Relaxed structures from a DFT study of Sc in place of Ga paired with Sc in place of Ga at the 180° domain wall on (10-10) in wurtzite GaN

They can include metastable forms and reference structures, such as a clean host or a free molecule. Learned potentials proposed many of the starting structures, and made any amorphous part.

The defect with the wall at one place (Ga106N108Sc2), relaxed in r2SCAN+rVV10:
216
Lattice="10.3488 0 0 0 9.5308 0 0.0003 1.5883 24.8542" pbc="T T T"
N 2.85 2.295 0.972
Ga 4.829 2.295 0.982
N 8.024 2.295 0.976
Ga 10.002 2.294 0.987
N 2.851 5.471 0.975
Ga 4.83 5.471 0.985
N 8.022 5.471 0.982
Ga 10.001 5.471 0.997
N 2.85 8.649 0.973
Ga 4.829 8.649 0.983
N 8.024 8.649 0.977
Ga 10.002 8.65 0.989
Ga 2.222 0.707 1.848
Ga 2.222 3.882 1.849
Ga 2.222 7.06 1.849
N 0.283 0.707 1.868
N 5.456 0.707 1.866
Ga 7.395 0.707 1.851
N 0.283 3.881 1.871
N 5.456 3.882 1.867
Ga 7.395 3.882 1.853
N 0.283 7.061 1.869
N 5.456 7.06 1.867
Ga 7.395 7.06 1.853
N 2.86 0.706 3.691
Ga 4.806 0.706 3.703
N 8.034 0.706 3.693
Ga 9.98 0.707 3.702
N 2.86 3.882 3.692
Ga 4.806 3.882 3.704
N 8.034 3.882 3.695
Ga 9.98 3.881 3.705
N 2.86 7.059 3.692
Ga 4.806 7.059 3.703
N 8.034 7.059 3.694
Ga 9.98 7.059 3.703
N 0.273 2.293 4.607
Ga 2.219 2.294 4.596
N 5.447 2.294 4.609
Ga 7.393 2.294 4.599
N 0.273 5.47 4.605
Ga 2.219 5.47 4.595
N 5.447 5.471 4.607
Ga 7.393 5.47 4.598
N 0.274 8.649 4.601
Ga 2.219 8.648 4.593
N 5.447 8.648 4.606
Ga 7.393 8.648 4.596
N 2.871 2.294 6.433
N 8.044 2.293 6.436
Ga 9.984 2.292 6.448
N 2.871 5.469 6.432
N 8.044 5.47 6.435
Ga 9.984 5.47 6.446
N 2.872 8.648 6.429
Ga 4.81 8.648 6.448
N 8.043 8.648 6.432
Ga 9.983 8.648 6.439
Ga 4.81 2.294 6.451
Ga 4.81 5.47 6.45
N 0.267 0.701 7.314
Ga 2.245 0.704 7.313
N 5.436 0.705 7.327
Ga 7.415 0.704 7.317
N 0.264 3.882 7.318
Ga 2.242 3.882 7.315
N 5.437 3.882 7.328
Ga 7.416 3.882 7.319
N 0.268 7.062 7.309
Ga 2.247 7.06 7.31
N 5.435 7.059 7.325
Ga 7.415 7.06 7.315
Ga 0.329 0.694 9.249
Ga 0.33 7.066 9.243
N 2.309 0.702 9.255
Ga 5.502 0.703 9.267
N 7.479 0.701 9.257
Ga 0.325 3.881 9.256
N 2.306 3.881 9.258
Ga 5.504 3.881 9.269
N 7.482 3.881 9.261
N 2.31 7.06 9.252
Ga 5.503 7.06 9.265
N 7.479 7.061 9.255
Ga 2.935 2.291 10.132
Ga 8.109 2.289 10.131
N 10.048 2.279 10.116
Ga 2.936 5.472 10.131
N 4.874 5.472 10.15
Ga 8.109 5.475 10.13
N 10.048 5.484 10.114
Ga 2.937 8.646 10.136
Ga 8.108 8.645 10.136
N 10.049 8.642 10.141
N 4.874 2.292 10.151
N 4.876 8.646 10.155
Ga 0.351 2.279 11.943
Ga 0.354 5.485 11.939
N 2.301 2.292 11.978
Ga 5.527 2.286 11.986
N 7.468 2.281 11.973
N 2.302 5.471 11.977
Ga 5.527 5.479 11.984
N 7.466 5.484 11.97
Ga 0.355 8.637 11.974
N 2.3 8.644 11.979
Ga 5.529 8.646 11.99
N 7.474 8.644 11.979
N 10.021 3.886 12.748
Ga 2.96 3.882 12.886
N 4.908 3.883 12.893
Ga 8.09 3.884 12.859
Ga 2.934 7.058 12.899
N 4.883 7.06 12.904
Ga 8.111 7.059 12.898
N 10.065 7.053 12.9
Ga 2.934 10.233 12.894
N 4.883 10.233 12.9
Ga 8.113 10.231 12.892
N 10.065 10.224 12.874
Sc 0.315 3.903 14.693
N 2.387 3.882 14.736
Ga 5.538 3.891 14.735
N 7.502 3.896 14.728
Ga 0.352 7.08 14.746
N 2.303 7.059 14.739
Ga 5.526 7.066 14.739
N 7.47 7.07 14.732
Ga 0.354 10.209 14.709
N 2.308 10.238 14.736
Ga 5.526 10.225 14.733
N 7.465 10.219 14.725
N 10 2.214 15.604
Ga 8.076 2.274 15.644
Ga 2.987 2.29 15.655
N 4.936 2.291 15.658
Ga 2.961 5.477 15.664
N 4.908 5.478 15.665
Ga 8.095 5.499 15.676
N 10.029 5.564 15.726
Ga 2.937 8.648 15.66
N 4.883 8.648 15.663
Ga 8.117 8.649 15.658
N 10.067 8.653 15.665
Sc 0.317 2.276 17.529
N 2.389 2.293 17.495
Ga 5.538 2.295 17.507
N 7.503 2.295 17.511
Ga 0.352 5.512 17.534
N 2.308 5.475 17.5
Ga 5.525 5.481 17.505
N 7.463 5.484 17.507
Ga 0.35 8.629 17.511
N 2.303 8.65 17.498
Ga 5.527 8.643 17.496
N 7.471 8.64 17.491
Ga 2.963 3.89 18.421
N 4.91 3.889 18.424
Ga 8.097 3.911 18.437
Ga 2.94 7.064 18.422
N 4.886 7.064 18.424
Ga 8.118 7.064 18.425
Ga 2.966 10.229 18.423
N 4.912 10.23 18.425
Ga 8.094 10.21 18.439
N 10.029 3.979 18.485
N 10.064 7.074 18.453
N 10.024 10.132 18.502
Ga 0.349 3.908 20.291
N 2.303 3.887 20.255
Ga 5.525 3.886 20.267
N 7.47 3.886 20.272
Ga 0.349 7.067 20.282
N 2.3 7.062 20.258
Ga 5.526 7.062 20.26
N 7.476 7.063 20.259
Ga 0.35 10.211 20.3
N 2.304 10.234 20.257
Ga 5.525 10.235 20.268
N 7.469 10.235 20.274
Ga 2.941 2.296 21.165
N 4.886 2.296 21.174
Ga 8.12 2.295 21.17
N 10.067 2.296 21.18
Ga 2.945 5.475 21.168
N 4.889 5.475 21.176
Ga 8.119 5.476 21.175
N 10.063 5.486 21.207
Ga 2.946 8.647 21.171
N 4.889 8.647 21.179
Ga 8.119 8.647 21.178
N 10.062 8.638 21.218
Ga 0.351 2.296 23.025
N 2.292 2.295 23.002
Ga 5.526 2.295 23.017
N 7.467 2.295 23.005
Ga 0.353 5.477 23.039
N 2.294 5.473 23.004
Ga 5.526 5.473 23.019
N 7.465 5.474 23.009
Ga 0.354 8.645 23.046
N 2.294 8.648 23.007
Ga 5.526 8.648 23.022
N 7.465 8.647 23.012
Ga 2.921 3.883 23.885
N 4.899 3.883 23.895
Ga 8.094 3.884 23.889
N 10.073 3.883 23.902
Ga 2.923 7.06 23.889
N 4.899 7.06 23.899
Ga 8.095 7.06 23.896
N 10.074 7.059 23.918
Ga 2.921 10.239 23.887
N 4.899 10.238 23.896
Ga 8.094 10.238 23.891
N 10.073 10.24 23.905

The defect with the wall at one place (Ga106N108Sc2), relaxed in r2SCAN+rVV10:
216
Lattice="10.3488 0 0 0 9.5308 0 0.0003 1.5883 24.8542" pbc="T T T"
Ga 10.014 2.3 0.947
N 2.865 2.295 0.959
Ga 4.841 2.294 0.969
N 8.034 2.294 0.957
N 2.864 5.466 0.962
Ga 4.841 5.468 0.972
N 8.034 5.466 0.959
Ga 10.014 5.459 0.953
N 2.862 8.646 0.966
Ga 4.84 8.646 0.973
N 8.038 8.646 0.962
Ga 10.019 8.646 0.96
N 0.296 0.718 1.818
Ga 2.235 0.709 1.834
Ga 7.409 0.706 1.835
N 0.295 3.876 1.845
Ga 2.236 3.879 1.84
Ga 7.408 3.88 1.84
N 0.296 7.044 1.82
Ga 2.235 7.054 1.836
Ga 7.409 7.056 1.837
N 5.47 0.706 1.854
N 5.468 3.88 1.859
N 5.47 7.057 1.855
Ga 9.991 0.719 3.643
Ga 9.993 7.044 3.647
N 2.878 0.718 3.674
Ga 4.818 0.713 3.688
N 8.042 0.705 3.681
N 2.87 3.878 3.683
Ga 4.816 3.88 3.695
N 8.045 3.878 3.683
Ga 9.99 3.871 3.679
N 2.877 7.046 3.678
Ga 4.817 7.051 3.69
N 8.044 7.057 3.682
N 0.323 8.65 4.453
N 0.28 2.287 4.604
Ga 2.234 2.293 4.603
N 5.462 2.294 4.608
Ga 7.411 2.292 4.604
N 0.281 5.458 4.578
Ga 2.232 5.465 4.597
N 5.463 5.467 4.604
Ga 7.411 5.468 4.598
Ga 2.254 8.649 4.563
N 5.437 8.648 4.598
Ga 7.385 8.647 4.591
N 2.875 2.304 6.436
Ga 4.819 2.3 6.443
N 8.043 2.293 6.443
Ga 9.991 5.442 6.413
N 2.88 5.453 6.429
Ga 4.819 5.459 6.437
N 8.037 5.472 6.44
N 7.958 8.646 6.44
N 2.843 8.661 6.432
Ga 4.807 8.655 6.439
Sc 10.029 8.667 6.398
Ga 9.994 2.314 6.45
N 0.345 6.978 7.308
Ga 2.268 7.039 7.348
Ga 2.25 0.733 7.38
N 5.437 0.712 7.369
Ga 7.384 0.711 7.368
N 0.316 0.798 7.43
N 0.278 3.887 7.369
Ga 2.228 3.883 7.362
N 5.462 3.882 7.367
Ga 7.409 3.882 7.364
N 5.409 7.055 7.362
Ga 7.358 7.055 7.359
N 2.883 0.719 9.211
Ga 4.82 0.715 9.209
N 8.037 0.709 9.204
Ga 9.993 0.747 9.238
N 2.875 3.874 9.195
Ga 4.819 3.877 9.2
N 8.043 3.884 9.203
Ga 9.996 3.863 9.215
Sc 10.029 7.041 9.233
N 2.842 7.06 9.215
Ga 4.807 7.059 9.211
N 7.956 7.058 9.2
Ga 2.227 2.298 10.129
N 5.46 2.298 10.128
Ga 7.406 2.298 10.126
Ga 2.251 5.444 10.144
N 5.434 5.465 10.129
Ga 7.38 5.464 10.127
Ga 2.248 8.676 10.142
N 5.436 8.653 10.129
Ga 7.383 8.655 10.125
N 0.282 2.308 10.158
N 0.322 5.366 10.207
N 0.317 8.745 10.189
N 2.869 2.297 11.964
Ga 4.819 2.296 11.964
N 8.045 2.296 11.962
Ga 9.996 2.301 11.986
Ga 9.995 5.446 12.004
N 2.877 5.469 11.978
Ga 4.821 5.47 11.972
N 8.041 5.469 11.961
N 2.875 8.651 11.976
Ga 4.82 8.651 11.971
N 8.043 8.652 11.959
Ga 9.996 8.673 11.995
N 0.283 3.872 12.922
Ga 2.226 3.881 12.883
N 5.457 3.881 12.883
Ga 7.4 3.881 12.875
N 0.278 7.061 12.884
Ga 2.226 7.06 12.874
N 5.46 7.061 12.879
Ga 7.404 7.061 12.869
Ga 2.226 10.241 12.879
N 5.457 10.24 12.88
Ga 7.401 10.24 12.872
N 0.282 10.251 12.911
N 2.88 3.881 14.716
Ga 4.819 3.882 14.725
N 8.051 3.882 14.711
Ga 9.991 3.879 14.749
N 2.878 7.06 14.709
Ga 4.819 7.06 14.721
N 8.053 7.06 14.706
Ga 9.994 7.061 14.729
N 2.88 10.239 14.713
Ga 4.819 10.238 14.723
N 8.051 10.238 14.709
Ga 9.991 10.242 14.743
N 0.271 2.293 15.622
Ga 2.25 2.294 15.6
N 5.445 2.294 15.603
Ga 7.422 2.294 15.593
N 0.271 5.474 15.609
Ga 2.251 5.472 15.595
N 5.446 5.473 15.6
Ga 7.423 5.473 15.591
N 0.272 8.648 15.606
Ga 2.251 8.649 15.593
N 5.446 8.648 15.599
Ga 7.424 8.648 15.59
N 2.321 2.293 17.54
Ga 5.513 2.294 17.543
N 7.493 2.293 17.533
Ga 0.341 5.472 17.547
N 2.32 5.471 17.536
Ga 5.514 5.471 17.541
N 7.493 5.471 17.531
Ga 0.341 8.648 17.545
N 2.32 8.648 17.534
Ga 5.514 8.648 17.54
N 7.493 8.648 17.53
Ga 0.342 2.293 17.555
Ga 2.948 3.883 18.411
N 4.887 3.883 18.425
Ga 8.121 3.882 18.407
N 10.06 3.884 18.427
Ga 2.948 7.06 18.409
N 4.887 7.06 18.424
Ga 8.121 7.06 18.407
N 10.06 7.06 18.426
Ga 2.948 10.235 18.412
N 4.887 10.235 18.425
Ga 8.121 10.235 18.408
N 10.06 10.234 18.429
N 7.482 3.881 20.25
N 7.482 7.06 20.249
Ga 0.362 3.882 20.261
N 2.308 3.882 20.253
Ga 5.537 3.882 20.262
Ga 0.362 7.06 20.26
N 2.308 7.06 20.252
Ga 5.537 7.059 20.261
Ga 0.362 10.234 20.263
N 2.308 10.235 20.254
Ga 5.537 10.235 20.262
N 7.482 10.235 20.25
Ga 2.95 2.293 21.157
N 4.895 2.293 21.166
Ga 8.124 2.293 21.154
N 10.07 2.293 21.163
Ga 2.95 5.471 21.154
N 4.895 5.471 21.164
Ga 8.123 5.471 21.152
N 10.069 5.471 21.159
Ga 2.95 8.647 21.157
N 4.895 8.647 21.167
Ga 8.124 8.647 21.155
N 10.069 8.646 21.165
Ga 0.359 2.293 23.004
N 2.299 2.293 22.994
Ga 5.533 2.292 23.008
N 7.472 2.291 22.99
Ga 0.359 5.47 22.998
N 2.299 5.47 22.991
Ga 5.532 5.47 23.006
N 7.471 5.47 22.987
Ga 0.359 8.646 23.006
N 2.299 8.646 22.995
Ga 5.533 8.647 23.009
N 7.472 8.647 22.991
Ga 2.928 3.882 23.874
N 4.907 3.882 23.883
Ga 8.096 3.882 23.869
N 10.075 3.884 23.867
Ga 2.928 7.057 23.876
N 4.907 7.058 23.885
Ga 8.097 7.057 23.871
N 10.076 7.054 23.872
Ga 2.927 10.235 23.878
N 4.906 10.235 23.886
Ga 8.1 10.235 23.874
N 10.079 10.235 23.876

The defect with the wall at one place (Ga106N108Sc2), relaxed in r2SCAN+rVV10:
216
Lattice="10.3488 0 0 0 9.5308 0 0.0003 1.5883 24.8542" pbc="T T T"
N 2.853 2.294 0.968
Ga 4.832 2.294 0.977
N 8.026 2.294 0.971
Ga 10.005 2.293 0.979
N 2.853 5.471 0.968
Ga 4.832 5.471 0.976
N 8.026 5.471 0.97
Ga 10.005 5.471 0.977
N 2.853 8.649 0.967
Ga 4.832 8.649 0.976
N 8.026 8.649 0.969
Ga 10.005 8.649 0.976
Ga 2.225 0.705 1.843
Ga 7.398 0.706 1.846
Ga 2.225 3.882 1.842
Ga 7.398 3.882 1.845
Ga 2.225 7.06 1.841
Ga 7.398 7.06 1.842
N 0.286 0.705 1.859
N 5.459 0.705 1.86
N 0.285 3.882 1.857
N 5.459 3.883 1.859
N 0.286 7.06 1.853
N 5.459 7.06 1.858
N 2.864 0.705 3.686
Ga 4.81 0.705 3.697
N 8.038 0.705 3.688
Ga 9.984 0.705 3.694
N 2.864 3.882 3.685
Ga 4.81 3.882 3.696
N 8.038 3.882 3.687
Ga 9.984 3.881 3.692
N 2.864 7.059 3.683
Ga 4.809 7.06 3.694
N 8.037 7.059 3.684
Ga 9.983 7.06 3.685
N 0.276 2.294 4.595
Ga 2.221 2.293 4.589
N 5.453 2.294 4.601
Ga 7.399 2.293 4.594
N 0.277 5.474 4.586
Ga 2.223 5.472 4.587
N 5.451 5.472 4.599
Ga 7.396 5.471 4.589
N 0.277 8.643 4.59
Ga 2.223 8.646 4.588
N 5.451 8.647 4.601
Ga 7.396 8.646 4.591
N 2.876 2.293 6.424
Ga 4.814 2.293 6.442
N 8.048 2.293 6.434
Ga 9.989 2.293 6.438
N 2.877 5.474 6.423
Ga 4.814 5.473 6.441
N 8.046 5.472 6.426
Ga 9.986 5.476 6.423
N 2.876 8.643 6.425
Ga 4.814 8.645 6.443
N 8.047 8.645 6.429
Ga 9.987 8.639 6.428
N 0.278 0.694 7.285
Ga 2.253 0.703 7.305
N 5.436 0.704 7.32
Ga 7.416 0.702 7.312
N 0.279 3.893 7.283
Ga 2.255 3.884 7.303
N 5.436 3.884 7.318
Ga 7.415 3.886 7.311
N 0.267 7.055 7.311
Ga 2.247 7.058 7.311
N 5.44 7.058 7.324
Ga 7.419 7.057 7.316
Ga 0.318 0.689 9.215
Ga 0.321 3.899 9.211
N 2.307 3.882 9.25
Ga 0.326 7.048 9.25
N 2.306 0.705 9.251
Ga 5.499 0.697 9.262
N 7.469 0.691 9.255
Ga 5.498 3.891 9.26
N 7.468 3.898 9.251
N 2.304 7.056 9.255
Ga 5.501 7.057 9.266
N 7.48 7.056 9.257
N 10.003 2.297 9.989
Ga 2.955 2.294 10.125
N 4.893 2.295 10.145
Ga 8.083 2.296 10.1
Ga 2.929 5.469 10.139
Ga 8.106 5.472 10.142
Ga 2.929 8.646 10.134
Ga 8.108 8.642 10.136
N 10.05 8.636 10.125
N 4.869 5.473 10.157
N 10.051 5.465 10.153
N 4.868 8.644 10.152
Sc 0.312 2.316 11.938
N 2.381 2.294 11.983
Ga 5.536 2.303 11.989
N 7.497 2.308 11.977
Ga 0.351 5.492 12.001
N 2.298 5.47 11.987
Ga 5.524 5.478 11.993
N 7.465 5.482 11.982
Ga 0.353 8.621 11.962
Ga 5.524 8.637 11.987
N 7.461 8.631 11.975
N 2.304 8.65 11.983
N 9.997 10.159 12.847
Ga 2.954 3.889 12.91
N 4.903 3.89 12.912
Ga 8.09 3.911 12.924
Ga 2.93 7.06 12.906
N 4.878 7.06 12.911
Ga 8.11 7.061 12.906
N 10.062 7.065 12.912
Ga 2.98 10.233 12.901
N 4.93 10.233 12.906
Ga 8.071 10.218 12.89
N 10.025 3.974 12.973
N 2.304 3.887 14.748
N 2.299 7.062 14.746
Ga 5.523 7.055 14.745
N 7.466 7.052 14.74
N 2.384 10.236 14.744
Ga 0.349 3.924 14.782
Ga 5.521 3.892 14.754
N 7.459 3.896 14.755
Ga 0.345 7.041 14.76
Sc 0.312 10.22 14.775
Ga 5.535 10.237 14.755
N 7.5 10.238 14.758
Ga 2.958 2.302 15.67
N 4.905 2.3 15.672
Ga 8.092 2.322 15.686
N 10.025 2.391 15.733
Ga 2.935 5.476 15.671
N 4.881 5.476 15.672
Ga 8.113 5.476 15.673
N 10.059 5.486 15.7
N 10.02 8.545 15.749
Ga 2.96 8.642 15.672
N 4.907 8.643 15.673
Ga 8.09 8.622 15.688
Ga 0.347 2.319 17.537
N 2.3 2.299 17.504
Ga 5.522 2.297 17.513
N 7.466 2.298 17.52
Ga 0.346 5.479 17.527
N 2.296 5.474 17.507
Ga 5.523 5.474 17.506
N 7.473 5.475 17.508
Ga 0.348 8.624 17.545
N 2.301 8.646 17.505
Ga 5.522 8.648 17.514
N 7.465 8.647 17.521
Ga 2.937 3.887 18.423
N 4.885 3.887 18.424
Ga 8.112 3.888 18.428
Ga 2.938 7.059 18.426
N 4.885 7.059 18.426
Ga 8.112 7.059 18.432
Ga 2.934 10.239 18.42
N 4.882 10.238 18.422
Ga 8.113 10.238 18.424
N 10.063 10.239 18.428
N 10.059 3.898 18.454
N 10.058 7.05 18.464
Ga 0.35 3.889 20.278
N 2.3 3.885 20.258
Ga 5.523 3.885 20.259
N 7.471 3.886 20.261
Ga 0.35 7.056 20.284
N 2.3 7.06 20.261
Ga 5.522 7.06 20.261
N 7.471 7.059 20.264
Ga 0.348 10.238 20.265
N 2.298 10.238 20.255
Ga 5.523 10.238 20.257
N 7.473 10.238 20.258
Ga 2.943 2.295 21.163
N 4.887 2.295 21.17
Ga 8.116 2.296 21.165
N 10.061 2.295 21.177
Ga 2.944 5.472 21.167
N 4.887 5.472 21.174
Ga 8.116 5.472 21.171
N 10.06 5.471 21.192
Ga 8.116 8.65 21.166
Ga 2.943 8.65 21.164
N 4.887 8.65 21.171
N 10.061 8.652 21.18
Ga 0.35 2.295 23.017
N 2.291 2.295 22.998
Ga 5.525 2.295 23.012
N 7.464 2.295 23
Ga 0.351 5.471 23.026
N 2.291 5.471 23.002
Ga 5.525 5.471 23.015
N 7.464 5.471 23.004
N 2.291 8.649 22.999
Ga 5.525 8.649 23.013
N 7.464 8.649 23.001
Ga 0.351 8.65 23.019
Ga 2.92 3.882 23.883
N 4.898 3.882 23.891
Ga 8.093 3.882 23.885
N 10.072 3.881 23.895
Ga 2.92 7.061 23.882
N 4.898 7.061 23.89
Ga 8.093 7.061 23.884
N 10.072 7.062 23.894
Ga 2.92 10.238 23.881
N 4.898 10.238 23.889
Ga 8.093 10.238 23.883
N 10.071 10.238 23.892

The defect with the wall at one place (Ga106N108Sc2), relaxed in r2SCAN+rVV10:
216
Lattice="10.3488 0 0 0 9.5308 0 0.0003 1.5883 24.8542" pbc="T T T"
N 2.852 2.294 0.968
Ga 4.831 2.294 0.977
N 8.025 2.294 0.97
Ga 10.004 2.293 0.978
N 2.852 5.471 0.968
Ga 4.83 5.471 0.976
N 8.025 5.471 0.969
Ga 10.004 5.471 0.975
N 2.852 8.649 0.967
Ga 4.831 8.649 0.976
N 8.025 8.649 0.968
Ga 10.004 8.65 0.974
Ga 2.225 0.706 1.844
Ga 7.398 0.706 1.846
Ga 2.225 3.883 1.843
Ga 7.398 3.883 1.845
N 0.286 7.061 1.85
Ga 2.225 7.06 1.842
Ga 7.397 7.06 1.843
N 0.285 0.705 1.857
N 5.458 0.706 1.861
N 0.285 3.883 1.855
N 5.458 3.883 1.86
N 5.458 7.06 1.859
N 2.863 0.705 3.686
Ga 4.808 0.705 3.696
N 8.037 0.705 3.687
Ga 9.983 0.704 3.69
N 2.863 3.882 3.685
Ga 4.808 3.882 3.695
N 8.037 3.882 3.686
Ga 9.982 3.882 3.688
N 2.864 7.059 3.683
Ga 4.808 7.059 3.694
N 8.036 7.059 3.683
Ga 9.981 7.059 3.68
N 0.278 2.294 4.59
Ga 2.226 2.294 4.596
N 5.452 2.294 4.603
Ga 7.401 2.293 4.598
N 0.278 5.475 4.582
Ga 2.227 5.471 4.593
N 5.45 5.471 4.6
Ga 7.399 5.472 4.594
N 0.278 8.642 4.586
Ga 2.227 8.646 4.595
N 5.451 8.647 4.602
Ga 7.399 8.646 4.596
N 2.865 2.293 6.432
Ga 4.814 2.293 6.438
N 8.041 2.293 6.434
Ga 9.991 2.292 6.424
N 2.867 5.472 6.428
Ga 4.814 5.471 6.436
N 8.037 5.472 6.428
Ga 9.986 5.479 6.41
N 2.867 8.644 6.431
Ga 4.815 8.646 6.438
N 8.038 8.644 6.431
Ga 9.987 8.636 6.416
N 0.28 0.689 7.306
Ga 2.224 0.702 7.334
Ga 7.396 0.703 7.338
N 0.281 3.898 7.305
Ga 2.225 3.885 7.335
Ga 7.394 3.884 7.335
N 0.276 7.054 7.338
Ga 2.222 7.057 7.338
Ga 7.396 7.057 7.342
N 5.452 0.705 7.351
N 5.45 3.882 7.351
N 5.452 7.058 7.351
Ga 9.991 0.682 9.138
Ga 9.989 3.902 9.132
N 2.881 0.702 9.171
Ga 4.82 0.706 9.195
N 8.05 0.698 9.175
N 2.879 3.886 9.173
Ga 4.819 3.882 9.196
N 8.049 3.89 9.171
Ga 9.99 7.05 9.181
N 2.874 7.053 9.175
Ga 4.813 7.056 9.192
N 8.049 7.056 9.179
N 0.284 2.295 9.914
Ga 2.251 2.293 10.044
N 0.279 8.637 10.046
N 5.457 2.295 10.078
Ga 7.433 2.296 10.056
N 0.267 5.463 10.074
Ga 2.247 5.468 10.067
N 5.438 5.471 10.078
Ga 7.418 5.471 10.07
Ga 2.257 8.645 10.058
N 5.436 8.645 10.073
Ga 7.416 8.643 10.066
Sc 0.232 2.317 11.95
N 2.341 2.295 11.988
Ga 5.523 2.304 12.018
N 7.536 2.31 12.008
Ga 0.331 5.495 12.028
N 2.311 5.474 12.011
Ga 5.497 5.477 12.021
N 7.471 5.483 12.012
Ga 0.331 8.615 11.988
N 2.317 8.649 12.004
Ga 5.496 8.639 12.016
N 7.463 8.63 12.007
Ga 2.938 3.882 12.893
N 4.884 3.884 12.914
Ga 8.094 3.922 12.929
Ga 2.93 7.062 12.899
N 4.868 7.06 12.916
Ga 8.111 7.061 12.9
N 10.052 7.064 12.918
N 9.99 10.14 12.86
Ga 2.964 10.241 12.882
N 4.911 10.241 12.906
Ga 8.075 10.208 12.894
N 10.019 3.991 12.989
N 2.304 3.887 14.745
N 2.296 7.063 14.745
N 7.466 7.053 14.742
N 2.386 10.238 14.739
Ga 0.352 3.927 14.791
Ga 5.516 3.893 14.759
N 7.452 3.898 14.759
Ga 0.345 7.043 14.767
Ga 5.525 7.056 14.751
Sc 0.317 10.221 14.78
Ga 5.53 10.239 14.76
N 7.492 10.239 14.761
Ga 2.954 2.303 15.667
N 4.901 2.302 15.674
Ga 8.087 2.323 15.686
N 10.021 2.393 15.732
Ga 2.931 5.477 15.667
N 4.878 5.478 15.672
Ga 8.11 5.478 15.675
N 10.056 5.489 15.706
Ga 2.957 8.643 15.667
N 4.904 8.643 15.672
Ga 8.087 8.623 15.688
N 10.017 8.547 15.752
Ga 0.344 2.321 17.538
N 2.297 2.3 17.503
Ga 5.521 2.298 17.514
N 7.464 2.299 17.521
Ga 0.345 5.481 17.53
N 2.295 5.475 17.506
Ga 5.521 5.475 17.507
N 7.47 5.476 17.51
Ga 0.346 8.625 17.547
N 2.299 8.648 17.504
Ga 5.52 8.649 17.515
N 7.463 8.648 17.523
Ga 2.934 3.888 18.422
N 4.882 3.888 18.424
Ga 8.109 3.889 18.429
Ga 2.936 7.06 18.424
N 4.882 7.06 18.426
Ga 8.109 7.06 18.433
Ga 2.931 10.24 18.419
N 4.879 10.239 18.422
Ga 8.11 10.239 18.424
N 10.061 10.24 18.428
N 10.057 3.899 18.454
N 10.056 7.052 18.466
Ga 0.348 3.89 20.278
N 2.298 3.886 20.258
Ga 5.521 3.886 20.259
N 7.469 3.887 20.262
Ga 0.349 7.058 20.285
N 2.298 7.061 20.26
Ga 5.521 7.061 20.261
N 7.469 7.06 20.265
Ga 0.346 10.24 20.265
N 2.296 10.239 20.255
Ga 5.521 10.239 20.257
N 7.471 10.239 20.259
Ga 2.941 2.296 21.163
N 4.886 2.296 21.17
Ga 8.114 2.297 21.165
N 10.059 2.296 21.177
Ga 2.942 5.473 21.167
N 4.886 5.473 21.174
Ga 8.114 5.473 21.171
N 10.058 5.472 21.192
Ga 2.941 8.651 21.164
N 4.885 8.651 21.171
Ga 8.114 8.651 21.167
N 10.059 8.653 21.18
Ga 0.349 2.295 23.017
N 2.289 2.296 22.998
Ga 5.523 2.296 23.012
N 7.463 2.296 23
Ga 0.35 5.472 23.026
N 2.29 5.472 23.002
Ga 5.523 5.472 23.015
N 7.462 5.472 23.004
N 2.289 8.65 22.999
Ga 5.523 8.65 23.013
N 7.463 8.65 23.001
Ga 0.349 8.651 23.018
Ga 2.919 3.883 23.882
N 4.897 3.883 23.891
Ga 8.092 3.883 23.884
N 10.071 3.882 23.895
Ga 2.919 7.061 23.882
N 4.897 7.061 23.89
Ga 8.091 7.061 23.884
N 10.07 7.062 23.893
Ga 2.918 10.238 23.881
N 4.897 10.238 23.889
Ga 8.091 10.238 23.882
N 10.07 10.239 23.891
